Relaxed crystal structures

La5Zn2O2 (Ima2), relaxed in r2SCAN+rVV10:
{"group": "Ima2", "cell": {"a": 18.608, "b": 6.943, "c": 7.24}, "sites": [["La", "4b", 0.25, 0.213, 0], ["La", "8c", 0.0237, 0.2429, 0.0237], ["La", "8c", 0.1379, 0.6092, 0.8039], ["Zn", "8c", 0.1279, 0.0337, 0.7543], ["O", "4a", 0, 0, 0.2807], ["O", "4b", 0.25, 0.0238, 0.2767]]}

La5Ge2C2 (Pbam), relaxed in r2SCAN+rVV10:
{"group": "Pbam", "cell": {"a": 8.178, "b": 12.926, "c": 4.311}, "sites": [["La", "2a", 0, 0, 0], ["La", "4g", 0.1774, 0.288, 0], ["La", "4h", 0.1656, 0.562, 0.5], ["Ge", "4h", 0.0424, 0.8281, 0.5], ["C", "4g", 0.0424, 0.4539, 0]]}

La5Ge2C2 (Pnma), relaxed in r2SCAN+rVV10:
{"group": "Pnma", "cell": {"a": 7.213, "b": 14.5, "c": 8.76}, "sites": [["La", "4c", 0.1991, 0.25, 0.0145], ["La", "8d", 0.2148, 0.1301, 0.3892], ["La", "8d", 0.9795, 0.1056, 0.7612], ["C", "4c", 0.8765, 0.25, -0.0765], ["C", "4c", 0.2195, 0.25, 0.6685], ["Ge", "8d", 0.2266, 0.9516, 0.5605]]}

La5Pb2Sn2 (Cmce), relaxed in r2SCAN+rVV10:
{"group": "Cmce", "cell": {"a": 16.398, "b": 8.586, "c": 8.62}, "sites": [["La", "4a", 0, 0, 0], ["La", "16g", 0.1386, 0.175, 0.3293], ["Pb", "8d", 0.2054, 0, 0], ["Sn", "8f", 0, 0.1231, 0.6244]]}

La5Ge4 (Pnma), relaxed in r2SCAN+rVV10:
{"group": "Pnma", "cell": {"a": 8.108, "b": 15.467, "c": 8.194}, "sites": [["La", "4c", 0.2214, 0.25, 0.0018], ["La", "8d", 0.034, 0.1033, 0.6783], ["La", "8d", 0.1098, 0.6127, 0.8389], ["Ge", "4c", 0.0988, 0.25, 0.3934], ["Ge", "4c", 0.3283, 0.25, 0.6272], ["Ge", "8d", 0.2292, 0.046, 0.0269]]}

La5Pb4 (Pnma), relaxed in r2SCAN+rVV10:
{"group": "Pnma", "cell": {"a": 8.614, "b": 16.391, "c": 8.695}, "sites": [["La", "4c", 0.2183, 0.25, 0.0034], ["La", "8d", 0.0399, 0.1028, 0.6762], ["La", "8d", 0.1105, 0.6155, 0.84], ["Pb", "4c", 0.0889, 0.25, 0.3813], ["Pb", "4c", 0.3438, 0.25, 0.6407], ["Pb", "8d", 0.2285, 0.0447, 0.0267]]}

La3Nd2Sn4 (P21/c), relaxed in r2SCAN+rVV10:
{"group": "P2_1/c", "cell": {"a": 8.68, "b": 8.58, "c": 8.367, "beta": 111.87}, "sites": [["La", "2a", 0, 0, 0], ["La", "4e", 0.3029, 0.1822, 0.437], ["Nd", "4e", 0.2607, 0.6661, 0.2731], ["Sn", "4e", 0.0069, 0.1279, 0.6251], ["Sn", "4e", 0.4178, 0.537, 0.675]]}

La3Nd2Sn4 (P21/c), relaxed in r2SCAN+rVV10:
{"group": "P2_1/c", "cell": {"a": 16.13, "b": 8.524, "c": 8.423, "beta": 89.05}, "sites": [["Nd", "4e", 0.2518, 0.0029, 0.2066], ["Nd", "4e", 0.6185, 0.8384, 0.1283], ["La", "4e", 0.8826, 0.8389, 0.1189], ["La", "4e", 0.1025, 0.6795, 0.0304], ["La", "4e", 0.4032, 0.6814, 0.0191], ["Sn", "4e", 0.2522, 0.3849, 0.0767], ["Sn", "4e", 0.2528, 0.6382, 0.3267], ["Sn", "4e", 0.0463, 0.0274, 0.2223], ["Sn", "4e", 0.4572, 0.0383, 0.2098]]}
